Relaxed crystal structures

Lu12Mg3Ni2 (I4/mmm), relaxed in r2SCAN:
{"group": "I4/mmm", "cell": {"a": 9.476, "c": 9.656}, "sites": [["Lu", "8h", 0.1896, 0.1896, 0], ["Lu", "16n", 0, 0.2501, 0.2943], ["Ni", "4e", 0, 0, 0.1424], ["Mg", "2b", 0, 0, 0.5], ["Mg", "4c", 0, 0.5, 0]]}

Lu12Ni2Pb3 (I4/mmm), relaxed in r2SCAN:
{"group": "I4/mmm", "cell": {"a": 9.448, "c": 9.818}, "sites": [["Lu", "8h", 0.1854, 0.1854, 0], ["Lu", "16n", 0, 0.2476, 0.2917], ["Ni", "4e", 0, 0, 0.139], ["Pb", "2b", 0, 0, 0.5], ["Pb", "4c", 0, 0.5, 0]]}

Lu12Ni2Tl3 (I4/mmm), relaxed in r2SCAN:
{"group": "I4/mmm", "cell": {"a": 9.438, "c": 9.682}, "sites": [["Lu", "8h", 0.1859, 0.1859, 0], ["Lu", "16n", 0, 0.2494, 0.2966], ["Ni", "4e", 0, 0, 0.1407], ["Tl", "2b", 0, 0, 0.5], ["Tl", "4c", 0, 0.5, 0]]}

La12Lu3Ni2 (I4/mmm), relaxed in r2SCAN:
{"group": "I4/mmm", "cell": {"a": 10.287, "c": 10.574}, "sites": [["La", "8h", 0.186, 0.186, 0], ["La", "16n", 0, 0.2582, 0.289], ["Ni", "4e", 0, 0, 0.2177], ["Lu", "2b", 0, 0, 0.5], ["Lu", "4c", 0, 0.5, 0]]}
